Relaxed structures from a DFT study of H2 adsorbed on Ru(0001) precovered with 1.3 (EtCp) per nm²

They can include metastable forms and reference structures, such as a clean host or a free molecule. Learned potentials proposed many of the starting structures, and made any amorphous part.

A slab (C14H20Ru100), relaxed in rev-vdW-DF2 with the first 50 atoms held:
134
Lattice="13.5531 0 0 -6.7765 11.7373 0 0 0 25" pbc="T T F"
Ru 0 1.565 6
Ru 2.711 1.565 6
Ru 5.421 1.565 6
Ru 8.132 1.565 6
Ru 10.842 1.565 6
Ru -1.355 3.912 6
Ru 1.355 3.912 6
Ru 4.066 3.912 6
Ru 6.777 3.912 6
Ru 9.487 3.912 6
Ru -2.711 6.26 6
Ru 0 6.26 6
Ru 2.711 6.26 6
Ru 5.421 6.26 6
Ru 8.132 6.26 6
Ru -4.066 8.607 6
Ru -1.355 8.607 6
Ru 1.355 8.607 6
Ru 4.066 8.607 6
Ru 6.776 8.607 6
Ru -5.421 10.955 6
Ru -2.711 10.955 6
Ru 0 10.955 6
Ru 2.711 10.955 6
Ru 5.421 10.955 6
Ru 1.355 0.782 8.138
Ru 4.066 0.782 8.138
Ru 6.777 0.782 8.138
Ru 9.487 0.782 8.138
Ru 12.198 0.782 8.138
Ru 0 3.13 8.138
Ru 2.711 3.13 8.138
Ru 5.421 3.13 8.138
Ru 8.132 3.13 8.138
Ru 10.843 3.13 8.138
Ru -1.355 5.477 8.138
Ru 1.355 5.477 8.138
Ru 4.066 5.477 8.138
Ru 6.777 5.477 8.138
Ru 9.487 5.477 8.138
Ru -2.711 7.825 8.138
Ru 0 7.825 8.138
Ru 2.711 7.825 8.138
Ru 5.421 7.825 8.138
Ru 8.132 7.825 8.138
Ru -4.066 10.172 8.138
Ru -1.355 10.172 8.138
Ru 1.355 10.172 8.138
Ru 4.066 10.172 8.138
Ru 6.777 10.172 8.138
Ru -0.002 1.573 10.285
Ru 2.712 1.57 10.262
Ru 5.421 1.565 10.274
Ru 8.124 1.57 10.258
Ru 10.848 1.567 10.265
Ru -1.355 3.905 10.279
Ru 1.354 3.91 10.262
Ru 4.071 3.917 10.262
Ru 6.782 3.912 10.288
Ru 9.486 3.902 10.282
Ru -2.716 6.263 10.286
Ru 0 6.257 10.268
Ru 2.717 6.261 10.267
Ru 5.425 6.261 10.283
Ru 8.127 6.261 10.27
Ru -4.07 8.609 10.265
Ru -1.357 8.61 10.272
Ru 1.355 8.608 10.277
Ru 4.068 8.61 10.29
Ru 6.784 8.598 10.275
Ru 2.709 10.947 10.264
Ru -5.417 10.952 10.278
Ru -2.705 10.96 10.266
Ru 0.012 10.96 10.278
Ru 5.415 10.959 10.282
Ru 1.345 0.76 12.316
Ru 4.091 0.799 12.323
Ru 6.745 0.79 12.338
Ru 12.216 0.767 12.33
Ru 5.45 3.113 12.331
Ru 8.114 3.133 12.333
Ru 10.84 3.13 12.328
Ru 9.475 5.426 12.338
Ru -1.377 5.471 12.323
Ru 1.342 5.496 12.349
Ru 4.113 5.492 12.339
Ru 6.749 5.457 12.339
Ru -2.701 7.819 12.346
Ru 0.022 7.846 12.326
Ru 2.717 7.846 12.338
Ru 5.398 7.825 12.337
Ru 1.343 10.136 12.335
Ru 4.078 10.149 12.338
Ru -1.312 10.206 12.333
Ru 6.734 10.194 12.321
Ru 9.5 0.773 12.423
Ru 2.724 3.113 12.378
Ru 8.126 7.832 12.428
Ru -4.07 10.188 12.39
Ru 0.008 3.127 12.454
H 9.793 0.428 14.083
H 9.094 1.065 14.069
C 2.536 4.393 14.423
C -3.123 9.463 14.45
C 2.265 2.977 14.507
C 1.274 5.127 14.468
H 9.305 5.293 14.508
C -3.012 8.004 14.471
C -4.513 9.83 14.519
C 0.797 2.825 14.589
C 0.197 4.124 14.602
C 9.171 7.474 14.59
C 8.259 8.575 14.58
H 11.168 2.848 14.682
H 3.49 4.842 14.721
H -1.633 5.275 14.653
H 6.806 5.892 14.753
H -2.305 10.119 14.762
H 0.325 1.935 15.006
H 2.953 2.267 14.969
H 1.205 6.088 14.985
H -2.184 7.522 14.999
H 7.254 8.533 15
H -4.871 10.758 14.967
C 8.935 6.114 15.189
C -1.098 4.511 15.273
C 11.504 3.373 15.602
C 7.509 5.796 15.606
H 7.43 4.765 15.979
H 10.606 3.741 16.117
H 9.609 6.025 16.065
H 11.984 2.618 16.243
H -0.83 5.051 16.203
H 7.16 6.483 16.393

A slab (C14H20Ru100), relaxed in rev-vdW-DF2 with the first 50 atoms held:
134
Lattice="13.5531 0 0 -6.7765 11.7373 0 0 0 25" pbc="T T F"
Ru 0 1.565 6
Ru 2.711 1.565 6
Ru 5.421 1.565 6
Ru 8.132 1.565 6
Ru 10.842 1.565 6
Ru -1.355 3.912 6
Ru 1.355 3.912 6
Ru 4.066 3.912 6
Ru 6.777 3.912 6
Ru 9.487 3.912 6
Ru -2.711 6.26 6
Ru 0 6.26 6
Ru 2.711 6.26 6
Ru 5.421 6.26 6
Ru 8.132 6.26 6
Ru -4.066 8.607 6
Ru -1.355 8.607 6
Ru 1.355 8.607 6
Ru 4.066 8.607 6
Ru 6.776 8.607 6
Ru -5.421 10.955 6
Ru -2.711 10.955 6
Ru 0 10.955 6
Ru 2.711 10.955 6
Ru 5.421 10.955 6
Ru 1.355 0.782 8.138
Ru 4.066 0.782 8.138
Ru 6.777 0.782 8.138
Ru 9.487 0.782 8.138
Ru 12.198 0.782 8.138
Ru 0 3.13 8.138
Ru 2.711 3.13 8.138
Ru 5.421 3.13 8.138
Ru 8.132 3.13 8.138
Ru 10.843 3.13 8.138
Ru -1.355 5.477 8.138
Ru 1.355 5.477 8.138
Ru 4.066 5.477 8.138
Ru 6.777 5.477 8.138
Ru 9.487 5.477 8.138
Ru -2.711 7.825 8.138
Ru 0 7.825 8.138
Ru 2.711 7.825 8.138
Ru 5.421 7.825 8.138
Ru 8.132 7.825 8.138
Ru -4.066 10.172 8.138
Ru -1.355 10.172 8.138
Ru 1.355 10.172 8.138
Ru 4.066 10.172 8.138
Ru 6.777 10.172 8.138
Ru 5.416 1.561 10.237
Ru -0.003 1.576 10.274
Ru 2.705 1.569 10.274
Ru 8.132 1.559 10.261
Ru 10.845 1.565 10.272
Ru -1.352 3.906 10.271
Ru 1.346 3.912 10.261
Ru 4.07 3.918 10.269
Ru 6.78 3.913 10.281
Ru 9.486 3.913 10.291
Ru -2.722 6.269 10.278
Ru 0.002 6.26 10.269
Ru 2.716 6.266 10.271
Ru 5.429 6.265 10.282
Ru 8.131 6.253 10.264
Ru -4.06 8.614 10.257
Ru -1.357 8.606 10.287
Ru 1.36 8.61 10.273
Ru 4.067 8.611 10.286
Ru 6.773 8.615 10.27
Ru -5.425 10.948 10.279
Ru -2.716 10.953 10.282
Ru 0.002 10.954 10.27
Ru 2.711 10.958 10.277
Ru 5.426 10.959 10.284
Ru 1.356 0.739 12.325
Ru 4.041 0.748 12.328
Ru 9.525 0.772 12.329
Ru 12.19 0.768 12.338
Ru 2.7 3.119 12.347
Ru 10.854 3.131 12.332
Ru -1.401 5.503 12.323
Ru 1.341 5.505 12.348
Ru 4.1 5.518 12.333
Ru 6.762 5.492 12.327
Ru 9.517 5.478 12.326
Ru -2.689 7.832 12.337
Ru -0.01 7.847 12.329
Ru 5.393 7.831 12.336
Ru 2.724 7.862 12.339
Ru -1.359 10.147 12.333
Ru 1.367 10.142 12.332
Ru -4.043 10.192 12.338
Ru 4.068 10.178 12.343
Ru 6.758 10.199 12.337
Ru 6.783 0.761 12.366
Ru 5.441 3.132 12.363
Ru 8.158 3.13 12.428
Ru 8.123 7.829 12.427
Ru 0.003 3.128 12.453
H 7.855 7.516 14.096
H 8.46 8.245 14.06
C 5.759 1.724 14.408
C 2.494 4.546 14.385
C 7.047 1.039 14.486
C 8.063 2.117 14.5
C 2.285 3.111 14.47
C 5.947 3.165 14.471
C 7.407 3.395 14.525
C 1.211 5.221 14.478
C 0.824 2.906 14.587
H 11.167 2.9 14.634
C 0.178 4.181 14.626
H 4.837 1.225 14.729
H 3.434 5.043 14.659
H -1.638 5.34 14.771
H 9.064 1.948 14.901
H 0.397 1.996 15.011
H 2.99 2.447 14.976
H 5.249 3.814 15.006
H 7.846 4.292 14.965
H 1.106 6.196 14.962
H 1.366 11 15.015
H -0.389 10.838 15.123
C -1.112 4.529 15.325
C 0.445 11.531 15.328
C 11.477 3.386 15.586
H 10.569 3.748 16.09
H 11.929 2.596 16.205
H -0.829 4.996 16.29
C 7.289 0.109 16.829
H 8.141 0.766 17.061
H 6.372 0.616 17.167
H 0.627 10.924 17.416

A slab (C14H20Ru100), relaxed in rev-vdW-DF2 with the first 50 atoms held:
134
Lattice="13.5531 0 0 -6.7765 11.7373 0 0 0 25" pbc="T T F"
Ru 0 1.565 6
Ru 2.711 1.565 6
Ru 5.421 1.565 6
Ru 8.132 1.565 6
Ru 10.842 1.565 6
Ru -1.355 3.912 6
Ru 1.355 3.912 6
Ru 4.066 3.912 6
Ru 6.777 3.912 6
Ru 9.487 3.912 6
Ru -2.711 6.26 6
Ru 0 6.26 6
Ru 2.711 6.26 6
Ru 5.421 6.26 6
Ru 8.132 6.26 6
Ru -4.066 8.607 6
Ru -1.355 8.607 6
Ru 1.355 8.607 6
Ru 4.066 8.607 6
Ru 6.776 8.607 6
Ru -5.421 10.955 6
Ru -2.711 10.955 6
Ru 0 10.955 6
Ru 2.711 10.955 6
Ru 5.421 10.955 6
Ru 1.355 0.782 8.138
Ru 4.066 0.782 8.138
Ru 6.777 0.782 8.138
Ru 9.487 0.782 8.138
Ru 12.198 0.782 8.138
Ru 0 3.13 8.138
Ru 2.711 3.13 8.138
Ru 5.421 3.13 8.138
Ru 8.132 3.13 8.138
Ru 10.843 3.13 8.138
Ru -1.355 5.477 8.138
Ru 1.355 5.477 8.138
Ru 4.066 5.477 8.138
Ru 6.777 5.477 8.138
Ru 9.487 5.477 8.138
Ru -2.711 7.825 8.138
Ru 0 7.825 8.138
Ru 2.711 7.825 8.138
Ru 5.421 7.825 8.138
Ru 8.132 7.825 8.138
Ru -4.066 10.172 8.138
Ru -1.355 10.172 8.138
Ru 1.355 10.172 8.138
Ru 4.066 10.172 8.138
Ru 6.777 10.172 8.138
Ru 0.001 10.956 10.246
Ru -0.001 1.551 10.275
Ru 2.704 1.564 10.262
Ru 5.427 1.57 10.258
Ru 8.138 1.568 10.252
Ru 10.844 1.564 10.285
Ru -1.359 3.917 10.286
Ru 1.355 3.918 10.27
Ru 4.073 3.914 10.274
Ru 6.783 3.913 10.284
Ru 9.49 3.912 10.275
Ru -2.707 6.257 10.273
Ru -0.002 6.26 10.278
Ru 2.71 6.258 10.271
Ru 5.422 6.264 10.281
Ru 8.137 6.264 10.279
Ru -4.072 8.607 10.276
Ru -1.351 8.605 10.276
Ru 1.354 8.608 10.276
Ru 4.073 8.611 10.266
Ru 6.783 8.596 10.267
Ru 2.71 10.948 10.283
Ru -5.417 10.963 10.281
Ru -2.712 10.951 10.288
Ru 5.413 10.96 10.261
Ru 6.789 0.782 12.339
Ru 12.191 0.78 12.325
Ru -0.041 3.149 12.348
Ru 10.849 3.143 12.331
Ru 2.709 3.17 12.333
Ru 5.46 3.158 12.331
Ru 8.136 3.162 12.335
Ru -1.364 5.491 12.341
Ru 1.351 5.515 12.327
Ru 4.085 5.508 12.332
Ru 6.775 5.47 12.341
Ru 9.493 5.472 12.339
Ru -2.701 7.825 12.341
Ru -0.009 7.791 12.335
Ru 2.722 7.79 12.327
Ru 5.414 7.797 12.33
Ru 8.148 7.793 12.34
Ru -4.035 10.126 12.324
Ru -1.362 10.139 12.33
Ru 4.079 10.154 12.32
Ru 1.375 0.779 12.403
Ru 4.056 0.778 12.366
Ru 9.508 0.778 12.417
Ru 1.372 10.136 12.429
Ru 6.785 10.138 12.419
H 7.22 9.762 14.035
H 6.394 10.259 14.083
C 7.117 0.487 14.443
C 3.923 2.125 14.411
H -0.284 3.29 14.352
C 9.442 0.038 14.52
C 3.504 0.744 14.491
C 8.459 1.086 14.477
C 2.746 2.982 14.478
C 0.546 10.767 14.481
C 2.024 0.749 14.566
C 1.583 2.114 14.593
C 1.956 10.469 14.555
H 4.917 2.487 14.698
H 12.623 0.839 14.827
H 8.639 2.103 14.835
H 2.774 3.976 14.93
H -0.217 10.078 14.859
H 10.421 0.164 14.985
H 6.302 0.941 15.013
H 3.552 9.097 15.015
H -5.311 11.675 15.03
H -2.679 11.7 14.97
C 0.269 2.629 15.102
H 1.936 8.395 15.118
C 2.517 9.306 15.343
C -0.707 1.585 15.616
H 11.898 2.056 15.912
H 0.489 3.377 15.888
H -0.295 1.045 16.482
C 2.497 9.583 16.854
H 3.088 10.477 17.103
H 1.469 9.749 17.21
H 2.919 8.733 17.41

A slab (C14H20Ru100), relaxed in rev-vdW-DF2 with the first 50 atoms held:
134
Lattice="13.5531 0 0 -6.7765 11.7373 0 0 0 25" pbc="T T F"
Ru 0 1.565 6
Ru 2.711 1.565 6
Ru 5.421 1.565 6
Ru 8.132 1.565 6
Ru 10.842 1.565 6
Ru -1.355 3.912 6
Ru 1.355 3.912 6
Ru 4.066 3.912 6
Ru 6.777 3.912 6
Ru 9.487 3.912 6
Ru -2.711 6.26 6
Ru 0 6.26 6
Ru 2.711 6.26 6
Ru 5.421 6.26 6
Ru 8.132 6.26 6
Ru -4.066 8.607 6
Ru -1.355 8.607 6
Ru 1.355 8.607 6
Ru 4.066 8.607 6
Ru 6.776 8.607 6
Ru -5.421 10.955 6
Ru -2.711 10.955 6
Ru 0 10.955 6
Ru 2.711 10.955 6
Ru 5.421 10.955 6
Ru 1.355 0.782 8.138
Ru 4.066 0.782 8.138
Ru 6.777 0.782 8.138
Ru 9.487 0.782 8.138
Ru 12.198 0.782 8.138
Ru 0 3.13 8.138
Ru 2.711 3.13 8.138
Ru 5.421 3.13 8.138
Ru 8.132 3.13 8.138
Ru 10.843 3.13 8.138
Ru -1.355 5.477 8.138
Ru 1.355 5.477 8.138
Ru 4.066 5.477 8.138
Ru 6.777 5.477 8.138
Ru 9.487 5.477 8.138
Ru -2.711 7.825 8.138
Ru 0 7.825 8.138
Ru 2.711 7.825 8.138
Ru 5.421 7.825 8.138
Ru 8.132 7.825 8.138
Ru -4.066 10.172 8.138
Ru -1.355 10.172 8.138
Ru 1.355 10.172 8.138
Ru 4.066 10.172 8.138
Ru 6.777 10.172 8.138
Ru 1.348 8.604 10.238
Ru -0.005 1.569 10.285
Ru 2.709 1.567 10.27
Ru 5.429 1.57 10.274
Ru 8.137 1.571 10.287
Ru 10.845 1.565 10.277
Ru -1.355 3.912 10.27
Ru 1.354 3.912 10.277
Ru 4.067 3.911 10.271
Ru 6.778 3.914 10.271
Ru 9.489 3.911 10.262
Ru -2.713 6.258 10.284
Ru 0 6.256 10.273
Ru 2.711 6.26 10.27
Ru 5.422 6.262 10.277
Ru 8.138 6.26 10.285
Ru -4.065 8.617 10.279
Ru -1.355 8.608 10.271
Ru 4.059 8.605 10.264
Ru 6.775 8.61 10.274
Ru -5.421 10.949 10.273
Ru -2.718 10.953 10.258
Ru 0.007 10.962 10.265
Ru 2.715 10.954 10.267
Ru 5.42 10.954 10.279
Ru 1.312 0.805 12.337
Ru 4.059 0.816 12.337
Ru 6.812 0.821 12.334
Ru 9.487 0.816 12.331
Ru 12.205 0.802 12.331
Ru -0.009 3.14 12.34
Ru 8.13 3.134 12.339
Ru 10.848 3.127 12.338
Ru 2.704 3.161 12.326
Ru 5.434 3.166 12.334
Ru 1.348 5.446 12.331
Ru 4.067 5.44 12.329
Ru -1.331 5.473 12.341
Ru -2.685 7.782 12.338
Ru -0.017 7.784 12.331
Ru 5.434 7.82 12.339
Ru 6.784 10.175 12.328
Ru 9.508 5.449 12.36
Ru 6.768 5.452 12.358
Ru 2.715 7.801 12.377
Ru 8.127 7.826 12.377
Ru -4.058 10.176 12.423
Ru -1.371 10.162 12.352
Ru 1.373 10.176 12.35
Ru 4.091 10.176 12.43
H -4.049 7.024 13.424
H 6.758 7.053 13.439
C 1.734 8.668 14.414
C -1.538 11.575 14.388
C 4.007 0.604 14.478
H 1.062 0.804 14.496
C 3.061 8.075 14.501
C 4.006 9.221 14.514
C 1.822 10.124 14.461
C -1.85 10.161 14.479
C 3.261 10.448 14.521
C -3.323 10.063 14.591
C -3.867 11.382 14.622
H 6.209 0.271 14.663
H 0.841 8.118 14.739
H 7.18 10.053 14.689
H 3.969 1.593 14.939
H 5.008 9.127 14.933
H 3.633 11.385 14.938
H 4.261 6.36 15.011
H -3.822 9.192 15.016
H -1.195 9.442 14.974
H 1.089 10.717 15.011
H 2.518 6.101 15.133
C 1.586 0.078 15.185
C 3.316 6.837 15.333
C -6.157 10.707 15.563
H 6.444 11.125 15.919
H 1.8 0.712 16.067
H -5.741 10.058 16.349
C 3.378 7.151 16.835
H 4.2 7.846 17.064
H 2.44 7.613 17.178
H 3.539 6.232 17.417

A slab (C14H20Ru100), relaxed in rev-vdW-DF2 with the first 50 atoms held:
134
Lattice="13.5531 0 0 -6.7765 11.7373 0 0 0 25" pbc="T T F"
Ru 0 1.565 6
Ru 2.711 1.565 6
Ru 5.421 1.565 6
Ru 8.132 1.565 6
Ru 10.842 1.565 6
Ru -1.355 3.912 6
Ru 1.355 3.912 6
Ru 4.066 3.912 6
Ru 6.777 3.912 6
Ru 9.487 3.912 6
Ru -2.711 6.26 6
Ru 0 6.26 6
Ru 2.711 6.26 6
Ru 5.421 6.26 6
Ru 8.132 6.26 6
Ru -4.066 8.607 6
Ru -1.355 8.607 6
Ru 1.355 8.607 6
Ru 4.066 8.607 6
Ru 6.776 8.607 6
Ru -5.421 10.955 6
Ru -2.711 10.955 6
Ru 0 10.955 6
Ru 2.711 10.955 6
Ru 5.421 10.955 6
Ru 1.355 0.782 8.138
Ru 4.066 0.782 8.138
Ru 6.777 0.782 8.138
Ru 9.487 0.782 8.138
Ru 12.198 0.782 8.138
Ru 0 3.13 8.138
Ru 2.711 3.13 8.138
Ru 5.421 3.13 8.138
Ru 8.132 3.13 8.138
Ru 10.843 3.13 8.138
Ru -1.355 5.477 8.138
Ru 1.355 5.477 8.138
Ru 4.066 5.477 8.138
Ru 6.777 5.477 8.138
Ru 9.487 5.477 8.138
Ru -2.711 7.825 8.138
Ru 0 7.825 8.138
Ru 2.711 7.825 8.138
Ru 5.421 7.825 8.138
Ru 8.132 7.825 8.138
Ru -4.066 10.172 8.138
Ru -1.355 10.172 8.138
Ru 1.355 10.172 8.138
Ru 4.066 10.172 8.138
Ru 6.777 10.172 8.138
Ru 5.414 10.953 10.237
Ru 0.005 1.564 10.27
Ru 2.709 1.565 10.281
Ru 5.421 1.56 10.274
Ru 8.124 1.565 10.26
Ru 10.849 1.572 10.269
Ru -1.351 3.917 10.287
Ru 1.357 3.913 10.277
Ru 4.061 3.917 10.286
Ru 6.774 3.915 10.272
Ru 9.495 3.919 10.273
Ru -2.709 6.265 10.278
Ru 0 6.266 10.272
Ru 2.709 6.263 10.273
Ru 5.419 6.262 10.28
Ru 8.135 6.261 10.273
Ru -4.064 8.61 10.276
Ru -1.35 8.608 10.277
Ru 1.352 8.605 10.283
Ru 4.064 8.606 10.275
Ru 6.778 8.608 10.271
Ru -5.422 10.95 10.263
Ru -2.708 10.957 10.272
Ru -0.001 10.963 10.276
Ru 2.706 10.957 10.276
Ru 4.073 0.772 12.331
Ru -0.002 3.164 12.331
Ru 2.717 3.152 12.332
Ru 5.377 3.153 12.336
Ru 8.12 3.161 12.341
Ru 10.876 3.171 12.334
Ru -1.357 5.481 12.343
Ru 1.357 5.476 12.34
Ru 4.058 5.489 12.342
Ru 6.768 5.508 12.328
Ru 9.503 5.514 12.338
Ru -2.704 7.829 12.342
Ru 0.001 7.828 12.345
Ru 2.721 7.83 12.342
Ru 5.413 7.797 12.333
Ru 8.144 7.796 12.331
Ru 1.359 10.128 12.326
Ru 4.042 10.138 12.332
Ru -4.027 10.16 12.329
Ru -1.364 10.156 12.337
Ru 1.382 0.783 12.43
Ru 6.782 0.773 12.435
Ru 9.474 0.774 12.356
Ru 12.22 0.787 12.361
Ru 6.781 10.152 12.37
C 9.283 2.174 14.395
C 5.765 11.089 14.413
C 9.01 0.753 14.482
C 12.71 0.796 14.473
C 0.613 1.043 14.528
C 8.032 2.908 14.476
C 7.06 10.421 14.492
C -5.49 11.514 14.506
C 7.538 0.614 14.591
C 6.956 1.919 14.617
H 5.116 3.077 14.561
H 4.438 0.593 14.672
H 10.241 2.632 14.671
H 4.846 10.581 14.731
H 7.966 3.89 14.95
H -4.487 11.36 14.908
H 9.683 0.053 14.981
H 12.006 1.434 15.012
H 1.038 1.952 14.958
H 8.178 8.654 15.006
H 0.29 11.467 15.021
H 6.426 8.471 15.119
C 5.639 2.329 15.218
C 7.253 9.172 15.325
C 4.675 1.21 15.567
H -2.605 9.375 15.646
H 3.731 1.615 15.959
H 5.87 2.922 16.125
H 5.101 0.526 16.317
H -2.716 9.497 16.383
C 7.321 9.48 16.828
H -5.397 10.158 17.059
H 6.392 9.96 17.174
H 7.465 8.557 17.407

A slab (C14H20Ru100), relaxed in rev-vdW-DF2 with the first 50 atoms held:
134
Lattice="13.5531 0 0 -6.7765 11.7373 0 0 0 25" pbc="T T F"
Ru 0 1.565 6
Ru 2.711 1.565 6
Ru 5.421 1.565 6
Ru 8.132 1.565 6
Ru 10.842 1.565 6
Ru -1.355 3.912 6
Ru 1.355 3.912 6
Ru 4.066 3.912 6
Ru 6.777 3.912 6
Ru 9.487 3.912 6
Ru -2.711 6.26 6
Ru 0 6.26 6
Ru 2.711 6.26 6
Ru 5.421 6.26 6
Ru 8.132 6.26 6
Ru -4.066 8.607 6
Ru -1.355 8.607 6
Ru 1.355 8.607 6
Ru 4.066 8.607 6
Ru 6.776 8.607 6
Ru -5.421 10.955 6
Ru -2.711 10.955 6
Ru 0 10.955 6
Ru 2.711 10.955 6
Ru 5.421 10.955 6
Ru 1.355 0.782 8.138
Ru 4.066 0.782 8.138
Ru 6.777 0.782 8.138
Ru 9.487 0.782 8.138
Ru 12.198 0.782 8.138
Ru 0 3.13 8.138
Ru 2.711 3.13 8.138
Ru 5.421 3.13 8.138
Ru 8.132 3.13 8.138
Ru 10.843 3.13 8.138
Ru -1.355 5.477 8.138
Ru 1.355 5.477 8.138
Ru 4.066 5.477 8.138
Ru 6.777 5.477 8.138
Ru 9.487 5.477 8.138
Ru -2.711 7.825 8.138
Ru 0 7.825 8.138
Ru 2.711 7.825 8.138
Ru 5.421 7.825 8.138
Ru 8.132 7.825 8.138
Ru -4.066 10.172 8.138
Ru -1.355 10.172 8.138
Ru 1.355 10.172 8.138
Ru 4.066 10.172 8.138
Ru 6.777 10.172 8.138
Ru -0.002 1.575 10.276
Ru 2.712 1.568 10.261
Ru 5.42 1.568 10.268
Ru 8.132 1.563 10.272
Ru 10.843 1.566 10.27
Ru -1.356 3.904 10.274
Ru 1.352 3.91 10.262
Ru 4.071 3.916 10.262
Ru 6.778 3.911 10.28
Ru 9.486 3.907 10.288
Ru -2.717 6.261 10.287
Ru -0.002 6.259 10.268
Ru 2.714 6.261 10.267
Ru 5.425 6.261 10.282
Ru 8.126 6.258 10.271
Ru -4.071 8.61 10.264
Ru -1.355 8.613 10.273
Ru 1.357 8.607 10.271
Ru 4.064 8.608 10.281
Ru 6.78 8.601 10.276
Ru -5.42 10.954 10.278
Ru -2.704 10.961 10.268
Ru 0.006 10.957 10.283
Ru 2.708 10.955 10.272
Ru 5.418 10.957 10.286
Ru 1.343 0.762 12.316
Ru 4.087 0.801 12.324
Ru 6.769 0.785 12.343
Ru 9.486 0.776 12.337
Ru 12.188 0.766 12.335
Ru 5.454 3.109 12.331
Ru 8.124 3.115 12.335
Ru 10.825 3.104 12.338
Ru 9.472 5.429 12.342
Ru -1.376 5.471 12.326
Ru 1.341 5.497 12.347
Ru 4.109 5.49 12.337
Ru 6.744 5.458 12.339
Ru -2.702 7.821 12.345
Ru 0.022 7.848 12.326
Ru 2.715 7.85 12.337
Ru 5.393 7.826 12.336
Ru -1.316 10.207 12.335
Ru 1.355 10.162 12.341
Ru 4.066 10.171 12.341
Ru 6.735 10.194 12.323
Ru 0.006 3.124 12.446
Ru 2.723 3.114 12.38
Ru 8.122 7.832 12.421
Ru -4.071 10.187 12.395
C 2.543 4.371 14.426
C 2.254 2.96 14.51
C 1.289 5.122 14.465
H 9.328 5.275 14.472
C -3.015 8.009 14.471
C -3.146 9.468 14.458
C -4.541 9.813 14.523
C 0.784 2.825 14.587
C 0.201 4.132 14.596
H -1.636 5.279 14.607
C 9.178 7.459 14.585
C 8.248 8.547 14.577
H 11.174 2.842 14.705
H 3.501 4.809 14.728
H 6.825 5.858 14.746
H -2.339 10.133 14.777
H 0.299 1.942 15.004
H 2.932 2.239 14.968
H 1.23 6.083 14.984
H -2.18 7.535 14.997
H 7.244 8.488 14.998
H -4.916 10.735 14.968
C -1.098 4.532 15.249
C 8.957 6.089 15.165
H 8.597 1.528 15.331
C 11.506 3.401 15.606
C 7.538 5.752 15.59
H 7.472 4.714 15.946
H 8.828 1.445 16.045
H 9.641 5.991 16.031
H 10.604 3.778 16.108
H -0.837 5.103 16.163
H 11.986 2.669 16.273
H 7.192 6.423 16.392

A slab (C14H20Ru100), relaxed in rev-vdW-DF2 with the first 50 atoms held:
134
Lattice="13.5531 0 0 -6.7765 11.7373 0 0 0 25" pbc="T T F"
Ru 0 1.565 6
Ru 2.711 1.565 6
Ru 5.421 1.565 6
Ru 8.132 1.565 6
Ru 10.842 1.565 6
Ru -1.355 3.912 6
Ru 1.355 3.912 6
Ru 4.066 3.912 6
Ru 6.777 3.912 6
Ru 9.487 3.912 6
Ru -2.711 6.26 6
Ru 0 6.26 6
Ru 2.711 6.26 6
Ru 5.421 6.26 6
Ru 8.132 6.26 6
Ru -4.066 8.607 6
Ru -1.355 8.607 6
Ru 1.355 8.607 6
Ru 4.066 8.607 6
Ru 6.776 8.607 6
Ru -5.421 10.955 6
Ru -2.711 10.955 6
Ru 0 10.955 6
Ru 2.711 10.955 6
Ru 5.421 10.955 6
Ru 1.355 0.782 8.138
Ru 4.066 0.782 8.138
Ru 6.777 0.782 8.138
Ru 9.487 0.782 8.138
Ru 12.198 0.782 8.138
Ru 0 3.13 8.138
Ru 2.711 3.13 8.138
Ru 5.421 3.13 8.138
Ru 8.132 3.13 8.138
Ru 10.843 3.13 8.138
Ru -1.355 5.477 8.138
Ru 1.355 5.477 8.138
Ru 4.066 5.477 8.138
Ru 6.777 5.477 8.138
Ru 9.487 5.477 8.138
Ru -2.711 7.825 8.138
Ru 0 7.825 8.138
Ru 2.711 7.825 8.138
Ru 5.421 7.825 8.138
Ru 8.132 7.825 8.138
Ru -4.066 10.172 8.138
Ru -1.355 10.172 8.138
Ru 1.355 10.172 8.138
Ru 4.066 10.172 8.138
Ru 6.777 10.172 8.138
Ru -0.003 1.567 10.251
Ru 2.712 1.565 10.272
Ru 5.421 1.57 10.28
Ru 8.126 1.569 10.278
Ru 10.842 1.569 10.26
Ru -1.353 3.912 10.281
Ru 1.355 3.914 10.278
Ru 4.067 3.911 10.271
Ru 6.775 3.909 10.263
Ru 9.494 3.918 10.268
Ru -2.705 6.262 10.283
Ru 0.002 6.265 10.273
Ru 2.706 6.261 10.278
Ru 5.419 6.255 10.278
Ru 8.141 6.262 10.272
Ru -4.065 8.611 10.28
Ru -1.349 8.603 10.272
Ru 1.348 8.606 10.273
Ru 4.066 8.609 10.276
Ru 6.777 8.608 10.268
Ru 2.711 10.949 10.28
Ru -5.424 10.955 10.273
Ru -2.71 10.955 10.281
Ru 0 10.952 10.281
Ru 5.421 10.957 10.258
Ru 6.772 0.731 12.331
Ru 4.085 0.768 12.325
Ru 9.482 0.768 12.325
Ru 2.712 3.139 12.328
Ru 10.866 3.139 12.327
Ru -0.003 3.163 12.335
Ru -1.352 5.47 12.343
Ru 1.348 5.476 12.338
Ru 4.02 5.5 12.33
Ru 9.542 5.497 12.345
Ru -2.712 7.824 12.342
Ru 0.004 7.822 12.343
Ru 2.715 7.831 12.339
Ru 5.406 7.825 12.321
Ru 8.149 7.828 12.324
Ru 4.042 10.144 12.332
Ru -4.034 10.154 12.33
Ru -1.353 10.17 12.345
Ru 1.356 10.164 12.338
Ru 1.38 0.786 12.402
Ru 12.187 0.788 12.37
Ru 5.425 3.126 12.448
Ru 8.14 3.11 12.368
Ru 6.763 5.496 12.352
Ru 6.783 10.144 12.432
C 0.327 1.167 14.436
C 7.905 4.494 14.42
C 1.349 0.151 14.505
C 12.539 0.545 14.494
C 7.685 3.065 14.491
C 6.625 5.179 14.478
C 7.439 10.579 14.528
C 6.024 10.824 14.504
H 9.641 0.478 14.618
H 2.993 2.882 14.583
C 6.223 2.866 14.585
C 5.58 4.143 14.613
H 8.85 4.972 14.706
H 0.481 2.191 14.793
H 3.768 5.313 14.757
H 5.293 10.108 14.884
H 2.324 0.303 14.97
H 5.789 1.956 15.002
H 8.391 2.388 14.97
H 6.518 6.151 14.967
H 7.892 9.688 14.965
H 11.396 2.219 15.202
C 4.285 4.491 15.304
C 11.544 1.156 15.471
C 3.312 3.35 15.544
C 10.199 0.454 15.581
H 3.52 11.129 15.848
H 3.761 2.547 16.148
H 2.405 3.707 16.052
H -2.645 8.949 16.205
H 9.564 0.935 16.341
H 4.561 4.943 16.278
H 12.021 1.156 16.472
H -2.834 8.846 16.926
